Relaxed crystal structures

Zr3Pt2N2 (P63/mmc), relaxed in r2SCAN:
{"group": "P6_3/mmc", "cell": {"a": 3.309, "c": 22.24}, "sites": [["Zr", "2c", "1/3", "2/3", 0.25], ["Zr", "4e", 0, 0, 0.1315], ["N", "4f", "2/3", "1/3", 0.1864], ["Pt", "4f", "1/3", "2/3", 0.0466]]}

Zr3Au2N2 (P63/mmc), relaxed in r2SCAN:
{"group": "P6_3/mmc", "cell": {"a": 3.297, "c": 23.219}, "sites": [["Zr", "2c", "1/3", "2/3", 0.25], ["Zr", "4e", 0, 0, 0.1385], ["N", "4f", "2/3", "1/3", 0.189], ["Au", "4f", "1/3", "2/3", 0.0475]]}

Zr5N6 (P63/mmc), relaxed in r2SCAN:
{"group": "P6_3/mmc", "cell": {"a": 3.268, "c": 28.586}, "sites": [["Zr", "2a", 0, 0, 0], ["N", "4f", "1/3", "2/3", 0.0454], ["Zr", "4f", "2/3", "1/3", 0.0921], ["N", "4e", 0, 0, 0.1385], ["Zr", "4f", "1/3", "2/3", 0.1843], ["N", "4f", "2/3", "1/3", 0.2246]]}

Zr5N6 (P-3m1), relaxed in r2SCAN:
{"group": "P-3m1", "cell": {"a": 3.363, "c": 13.795}, "sites": [["Zr", "1a", 0, 0, 0], ["N", "2d", "1/3", "2/3", 0.0966], ["Zr", "2d", "2/3", "1/3", 0.1881], ["N", "2c", 0, 0, 0.2721], ["Zr", "2d", "1/3", "2/3", 0.3948], ["N", "2d", "2/3", "1/3", 0.4361]]}

Zr8N9 (P63/mmc), relaxed in r2SCAN:
{"group": "P6_3/mmc", "cell": {"a": 3.314, "c": 43.941}, "sites": [["N", "4f", "2/3", "1/3", 0.0203], ["Zr", "4f", "1/3", "2/3", 0.0341], ["N", "4e", 0, 0, 0.0726], ["Zr", "4f", "2/3", "1/3", 0.0993], ["N", "4f", "1/3", "2/3", 0.1287], ["Zr", "4e", 0, 0, 0.1596], ["N", "4f", "2/3", "1/3", 0.1892], ["Zr", "4f", "1/3", "2/3", 0.2175], ["N", "2b", 0, 0, 0.25]]}

ZrN (P63/mmc), relaxed in r2SCAN:
{"group": "P6_3/mmc", "cell": {"a": 3.216, "c": 10.965}, "sites": [["Zr", "4f", "1/3", "2/3", 0.1172], ["N", "2a", 0, 0, 0], ["N", "2d", "2/3", "1/3", 0.25]]}

Zr9N10 (P63/mmc), relaxed in r2SCAN:
{"group": "P6_3/mmc", "cell": {"a": 3.303, "c": 49.128}, "sites": [["N", "4f", "2/3", "1/3", 0.0182], ["Zr", "4f", "1/3", "2/3", 0.0307], ["N", "4e", 0, 0, 0.0652], ["Zr", "4f", "2/3", "1/3", 0.0893], ["N", "4f", "1/3", "2/3", 0.1155], ["Zr", "4e", 0, 0, 0.1428], ["N", "4f", "2/3", "1/3", 0.17], ["Zr", "4f", "1/3", "2/3", 0.196], ["N", "4e", 0, 0, 0.2215], ["Zr", "2d", "2/3", "1/3", 0.25]]}

Zr9N10 (P63/mmc), relaxed in PBEsol:
{"group": "P6_3/mmc", "cell": {"a": 3.282, "c": 48.62}, "sites": [["N", "4f", "2/3", "1/3", 0.0178], ["Zr", "4f", "1/3", "2/3", 0.0308], ["N", "4e", 0, 0, 0.0649], ["Zr", "4f", "2/3", "1/3", 0.0891], ["N", "4f", "1/3", "2/3", 0.1155], ["Zr", "4e", 0, 0, 0.1427], ["N", "4f", "2/3", "1/3", 0.1698], ["Zr", "4f", "1/3", "2/3", 0.196], ["N", "4e", 0, 0, 0.2219], ["Zr", "2d", "2/3", "1/3", 0.25]]}

Hf5Zr4N10 (P63/mmc), relaxed in r2SCAN:
{"group": "P6_3/mmc", "cell": {"a": 3.278, "c": 48.897}, "sites": [["N", "4f", "2/3", "1/3", 0.0185], ["Zr", "4f", "1/3", "2/3", 0.0315], ["N", "4e", 0, 0, 0.0661], ["Zr", "4f", "2/3", "1/3", 0.0905], ["N", "4f", "1/3", "2/3", 0.1176], ["Hf", "4e", 0, 0, 0.1436], ["N", "4f", "2/3", "1/3", 0.1707], ["Hf", "4f", "1/3", "2/3", 0.1966], ["N", "4e", 0, 0, 0.2217], ["Hf", "2d", "2/3", "1/3", 0.25]]}

Hf4Zr5N10 (P63/mmc), relaxed in r2SCAN:
{"group": "P6_3/mmc", "cell": {"a": 3.28, "c": 49.127}, "sites": [["N", "4f", "2/3", "1/3", 0.0184], ["Zr", "4f", "1/3", "2/3", 0.0312], ["N", "4e", 0, 0, 0.0659], ["Hf", "4f", "2/3", "1/3", 0.0897], ["N", "4f", "1/3", "2/3", 0.1148], ["Zr", "4e", 0, 0, 0.1429], ["N", "4f", "2/3", "1/3", 0.1712], ["Hf", "4f", "1/3", "2/3", 0.1961], ["N", "4e", 0, 0, 0.2209], ["Zr", "2d", "2/3", "1/3", 0.25]]}

Sc2Zr7N10 (P63/mmc), relaxed in r2SCAN:
{"group": "P6_3/mmc", "cell": {"a": 3.296, "c": 49.093}, "sites": [["N", "4f", "2/3", "1/3", 0.0184], ["Zr", "4f", "1/3", "2/3", 0.031], ["N", "4e", 0, 0, 0.0657], ["Sc", "4f", "2/3", "1/3", 0.0862], ["N", "4f", "1/3", "2/3", 0.1175], ["Zr", "4e", 0, 0, 0.1417], ["N", "4f", "2/3", "1/3", 0.1689], ["Zr", "4f", "1/3", "2/3", 0.1959], ["N", "4e", 0, 0, 0.2217], ["Zr", "2d", "2/3", "1/3", 0.25]]}

Y2Zr7N10 (P63/mmc), relaxed in r2SCAN:
{"group": "P6_3/mmc", "cell": {"a": 3.351, "c": 49.829}, "sites": [["N", "4f", "2/3", "1/3", 0.0179], ["Zr", "4f", "1/3", "2/3", 0.0294], ["N", "4e", 0, 0, 0.0634], ["Y", "4f", "2/3", "1/3", 0.0865], ["N", "4f", "1/3", "2/3", 0.1207], ["Zr", "4e", 0, 0, 0.1443], ["N", "4f", "2/3", "1/3", 0.1709], ["Zr", "4f", "1/3", "2/3", 0.1972], ["N", "4e", 0, 0, 0.2222], ["Zr", "2d", "2/3", "1/3", 0.25]]}

Zr7Nb2N10 (P63/mmc), relaxed in PBEsol:
{"group": "P6_3/mmc", "cell": {"a": 3.213, "c": 49.431}, "sites": [["N", "4f", "2/3", "1/3", 0.0179], ["Zr", "4f", "1/3", "2/3", 0.032], ["N", "4e", 0, 0, 0.0653], ["Nb", "4f", "2/3", "1/3", 0.0904], ["N", "4e", 0, 0, 0.1166], ["Zr", "4f", "1/3", "2/3", 0.143], ["N", "4f", "2/3", "1/3", 0.169], ["Zr", "4e", 0, 0, 0.1962], ["N", "4f", "1/3", "2/3", 0.2224], ["Zr", "2d", "2/3", "1/3", 0.25]]}

Sc2Zr7N10 (C2/m), relaxed in r2SCAN:
{"group": "C2/m", "cell": {"a": 5.574, "b": 16.103, "c": 5.56, "beta": 109.2}, "sites": [["Zr", "2a", 0, 0, 0], ["Zr", "4g", 0, 0.2024, 0], ["Zr", "4g", 0, 0.4041, 0], ["Zr", "4h", 0, 0.0976, 0.5], ["Sc", "4h", 0, 0.3045, 0.5], ["N", "4i", 0.2411, 0, 0.7587], ["N", "8j", 0.2491, 0.1993, 0.7469], ["N", "8j", 0.2639, 0.3954, 0.7643]]}

Sc2Zr7N10 (Cmcm), relaxed in r2SCAN:
{"group": "Cmcm", "cell": {"a": 3.171, "b": 10.645, "c": 26.986}, "sites": [["N", "4a", 0, 0, 0], ["Zr", "8f", 0, 0.6361, 0.0247], ["N", "8f", 0, 0.2743, 0.0523], ["Sc", "8f", 0, 0.9111, 0.0761], ["N", "8f", 0, 0.5438, 0.1031], ["Zr", "8f", 0, 0.1831, 0.1288], ["N", "8f", 0, 0.8177, 0.1526], ["Zr", "8f", 0, 0.4446, 0.1831], ["N", "8f", 0, 0.0893, 0.2004], ["Zr", "4c", 0, 0.6957, 0.25], ["N", "4c", 0, 0.3411, 0.25]]}
